Relaxed structures: Fm-3m ZrO2(111) on P42/mnm ZnF2(100)

5 cells of ZrO2(111) on 4 of ZnF2(100), with [1-21] along [001]; the film is strained by +4.3% and +0.7% in the plane and −2.3% along its normal. The learned potential PET-MAD placed the film on the substrate, for up to three pairs of terminations. DFT then relaxed up to 6 Å on each side of the interface, with the rest of the substrate held and the rest of the film rigid, and the same atoms of each slab alone.

The interface (64 F, 70 O, 32 Zn and 35 Zr atoms), relaxed in r2SCAN+rVV10:
201
Lattice="-6.264 0 0 -3.132 -9.3659 0 0 0 51.2" pbc="T T F"
F -6.267 -7.641 6.532
F -3.135 -7.641 6.532
F -6.267 -2.958 6.532
F -3.135 -2.958 6.532
Zn -7.832 -7.06 7.505
Zn -4.7 -7.06 7.505
Zn -4.7 -2.377 7.505
Zn -1.568 -2.377 7.505
F -6.265 -5.996 8.381
F -3.133 -5.996 8.381
F -6.265 -1.313 8.381
F -3.133 -1.313 8.381
F -7.829 -8.393 8.995
F -4.697 -8.393 8.995
F -4.697 -3.709 8.995
F -1.565 -3.709 8.995
Zn -6.263 -9.36 9.88
Zn -3.131 -9.36 9.88
Zn -6.263 -4.677 9.88
Zn -3.131 -4.677 9.88
F -7.829 -5.619 10.783
F -4.696 -5.619 10.783
F -4.696 -0.935 10.783
F -1.564 -0.935 10.783
F -6.264 -7.956 11.318
F -3.132 -7.956 11.318
F -6.264 -3.273 11.318
F -3.132 -3.273 11.318
Zn -7.83 -7.024 12.224
Zn -4.698 -7.024 12.224
Zn -4.698 -2.341 12.224
Zn -1.566 -2.341 12.224
F -6.264 -6.101 13.148
F -3.132 -6.101 13.148
F -6.264 -1.418 13.148
F -3.132 -1.418 13.148
F -7.83 -8.443 13.643
F -4.698 -8.443 13.643
F -4.698 -3.76 13.643
F -1.566 -3.76 13.643
Zn -6.264 -4.683 14.566
Zn -3.132 -4.683 14.566
Zn -3.132 0 14.566
Zn 0 0 14.566
F -7.83 -5.606 15.489
F -4.698 -5.606 15.489
F -4.698 -0.923 15.489
F -1.566 -0.923 15.489
F -6.264 -7.948 15.984
F -3.132 -7.948 15.984
F -6.264 -3.265 15.984
F -3.132 -3.265 15.984
Zn -7.83 -7.024 16.907
Zn -4.698 -7.024 16.907
Zn -4.698 -2.341 16.907
Zn -1.566 -2.341 16.907
F -6.264 -6.101 17.831
F -3.132 -6.101 17.831
F -6.264 -1.418 17.831
F -3.132 -1.418 17.831
F -7.83 -8.443 18.325
F -4.698 -8.443 18.325
F -4.698 -3.76 18.325
F -1.566 -3.76 18.325
Zn -6.264 -4.683 19.249
Zn -3.132 -4.683 19.249
Zn -3.132 0 19.249
Zn 0 0 19.249
F -7.833 -5.618 20.141
F -4.702 -5.611 20.147
F -1.556 -0.948 20.14
F -4.701 -0.944 20.151
F -6.272 -7.943 20.672
F -3.15 -7.948 20.67
F -6.257 -3.319 20.737
F -3.11 -3.289 20.679
Zn -7.838 -7.012 21.568
Zn -4.743 -6.988 21.577
Zn -1.572 -2.365 21.598
Zn -4.648 -2.335 21.607
F -3.152 -6.077 22.432
F -3.082 -1.31 22.39
F -6.322 -6.002 22.485
F -6.26 -1.451 22.468
F -7.839 -8.491 22.944
F -4.673 -8.352 23.032
F -4.564 -3.794 23.014
F -1.63 -3.792 23.139
Zn -6.258 -0.014 23.831
Zn -6.274 -9.256 23.923
Zn -6.203 -4.464 23.875
Zn -3.117 -4.96 24.017
F -4.535 -1.379 24.533
F -1.589 -1.036 24.679
F -5.013 -5.852 24.792
F -8.215 -6.488 24.851
O -6.161 -3.519 25.619
O -9.189 -9.02 25.73
O -6.282 -8.303 25.684
O -3.154 -4.319 25.812
Zr -4.875 -1.591 26.551
Zr -4.781 -9.204 26.675
Zr -8.04 -7.425 26.716
Zr -1.65 -3.352 26.716
O -2.851 -1.635 26.746
Zr -4.923 -5.152 26.815
O -3.866 -7.04 27.201
O -6.94 -5.551 27.196
O -6.748 -1.6 27.509
O -7.657 -9.236 27.672
O -4.637 -3.332 27.676
O -5.023 -8.974 28.712
O -1.948 -3.679 28.688
O -8.088 -7.146 28.883
O -4.926 -5.406 28.948
O -4.865 -1.596 29.524
Zr -7.008 -9.13 29.632
Zr -3.886 -7.161 29.614
Zr -7.048 -5.4 29.628
Zr -3.923 -3.434 29.643
Zr -0.659 -1.542 29.66
O -9.238 -9.018 30.294
O -5.994 -7.231 30.34
O -6.134 -3.533 30.284
O -2.663 -1.614 30.296
O -2.846 -5.359 30.364
O -6.99 -9.095 31.785
O -3.858 -7.222 31.785
O -6.99 -5.349 31.785
O -3.858 -3.476 31.785
O -0.726 -1.603 31.785
Zr -9.083 -9.094 32.484
Zr -5.951 -7.22 32.484
Zr -2.819 -5.347 32.484
Zr -5.951 -3.474 32.484
Zr -2.819 -1.601 32.484
O -4.914 -9.096 33.184
O -8.046 -7.223 33.184
O -4.914 -5.349 33.184
O -1.782 -3.476 33.184
O -4.914 -1.603 33.184
O -9.078 -9.095 34.651
O -5.946 -7.222 34.651
O -2.814 -5.349 34.651
O -5.946 -3.476 34.651
O -2.814 -1.603 34.651
Zr -4.907 -9.094 35.35
Zr -8.039 -7.22 35.35
Zr -4.907 -5.347 35.35
Zr -1.775 -3.474 35.35
Zr -4.907 -1.601 35.35
O -7.002 -9.096 36.05
O -3.87 -7.223 36.05
O -7.002 -5.349 36.05
O -3.87 -3.476 36.05
O -0.738 -1.603 36.05
O -4.902 -9.095 37.517
O -8.034 -7.222 37.517
O -4.902 -5.349 37.517
O -1.77 -3.476 37.517
O -4.902 -1.603 37.517
Zr -6.995 -9.094 38.216
Zr -3.863 -7.22 38.216
Zr -6.995 -5.347 38.216
Zr -3.863 -3.474 38.216
Zr -0.731 -1.601 38.216
O -9.09 -9.096 38.916
O -5.958 -7.223 38.916
O -2.826 -5.349 38.916
O -5.958 -3.476 38.916
O -2.826 -1.603 38.916
O -6.964 -9.097 40.389
O -3.832 -7.224 40.389
O -6.964 -5.351 40.389
O -3.832 -3.477 40.389
O -0.7 -1.604 40.389
Zr -9.042 -9.094 41.081
Zr -5.91 -7.221 41.081
Zr -2.778 -5.347 41.081
Zr -5.91 -3.474 41.081
Zr -2.778 -1.601 41.081
O -4.878 -9.097 41.792
O -8.01 -7.224 41.792
O -4.878 -5.351 41.792
O -1.746 -3.477 41.792
O -4.878 -1.604 41.792
O -8.979 -9.097 43.195
O -5.847 -7.224 43.195
O -2.715 -5.351 43.195
O -5.847 -3.478 43.195
O -2.715 -1.605 43.195
Zr -4.907 -9.111 43.897
Zr -8.039 -7.238 43.897
Zr -4.907 -5.365 43.897
Zr -1.775 -3.492 43.897
Zr -4.907 -1.619 43.897
O -6.868 -9.091 44.656
O -3.736 -7.218 44.656
O -6.868 -5.345 44.656
O -3.736 -3.471 44.656
O -0.604 -1.598 44.656

The strained slab of Fm-3m ZrO2(111) alone (70 O and 35 Zr atoms), relaxed in r2SCAN+rVV10:
105
Lattice="-6.264 0 0 -3.132 -9.3659 0 0 0 32" pbc="T T F"
O -3.121 -8.731 6.612
O -6.233 -3.243 6.698
O -6.079 -7.259 6.847
O -2.868 -5.331 6.85
O -2.847 -1.671 6.912
Zr -4.949 -9.081 7.52
Zr -8.143 -7.297 7.497
Zr -1.831 -3.522 7.459
Zr -4.938 -1.772 7.616
Zr -4.939 -5.501 7.659
O -7.266 -9.165 8.186
O -4.135 -3.559 8.231
O -3.981 -7.188 8.324
O -6.957 -5.279 8.272
O -0.635 -1.352 8.314
O -1.889 -3.398 9.546
O -5.067 -9.05 9.633
O -8.066 -7.223 9.627
O -4.855 -1.663 9.745
O -4.903 -5.378 9.767
Zr -7.068 -9.097 10.327
Zr -3.912 -7.232 10.419
Zr -7.025 -5.371 10.377
Zr -3.894 -3.473 10.388
Zr -0.799 -1.609 10.373
O -9.171 -9.097 11.039
O -6.057 -3.477 11.046
O -6.015 -7.21 11.091
O -2.807 -5.345 11.079
O -2.812 -1.611 11.107
O -6.993 -9.093 12.546
O -3.861 -7.22 12.546
O -6.993 -5.346 12.546
O -3.861 -3.473 12.546
O -0.729 -1.6 12.546
Zr -9.087 -9.091 13.246
Zr -5.955 -7.218 13.246
Zr -2.822 -5.345 13.246
Zr -5.955 -3.471 13.246
Zr -2.822 -1.598 13.246
O -4.918 -9.093 13.946
O -8.05 -7.22 13.946
O -4.918 -5.347 13.946
O -1.786 -3.474 13.946
O -4.918 -1.6 13.946
O -9.081 -9.093 15.412
O -5.949 -7.22 15.412
O -2.817 -5.346 15.412
O -5.949 -3.473 15.412
O -2.817 -1.6 15.412
Zr -4.911 -9.091 16.112
Zr -8.043 -7.218 16.112
Zr -4.911 -5.345 16.112
Zr -1.779 -3.471 16.112
Zr -4.911 -1.598 16.112
O -7.006 -9.093 16.812
O -3.874 -7.22 16.812
O -7.006 -5.347 16.812
O -3.874 -3.474 16.812
O -0.742 -1.6 16.812
O -4.905 -9.093 18.278
O -8.037 -7.22 18.278
O -4.905 -5.346 18.278
O -1.773 -3.473 18.278
O -4.905 -1.6 18.278
Zr -6.999 -9.091 18.977
Zr -3.867 -7.218 18.977
Zr -6.999 -5.345 18.977
Zr -3.866 -3.471 18.977
Zr -0.735 -1.598 18.977
O -9.094 -9.093 19.678
O -5.962 -7.22 19.678
O -2.83 -5.347 19.678
O -5.962 -3.474 19.678
O -2.83 -1.6 19.678
O -6.967 -9.094 21.151
O -3.835 -7.221 21.151
O -6.967 -5.348 21.151
O -3.835 -3.475 21.151
O -0.703 -1.601 21.151
Zr -9.046 -9.091 21.843
Zr -5.914 -7.218 21.843
Zr -2.782 -5.345 21.843
Zr -5.914 -3.472 21.843
Zr -2.782 -1.598 21.843
O -4.881 -9.094 22.553
O -8.013 -7.221 22.553
O -4.881 -5.348 22.553
O -1.749 -3.475 22.553
O -4.881 -1.601 22.553
O -8.982 -9.095 23.957
O -5.85 -7.222 23.957
O -2.718 -5.348 23.957
O -5.85 -3.475 23.957
O -2.718 -1.602 23.957
Zr -4.911 -9.109 24.659
Zr -8.043 -7.236 24.659
Zr -4.911 -5.362 24.659
Zr -1.779 -3.489 24.659
Zr -4.911 -1.616 24.659
O -6.872 -9.088 25.418
O -3.74 -7.215 25.418
O -6.872 -5.342 25.418
O -3.74 -3.469 25.418
O -0.608 -1.596 25.418
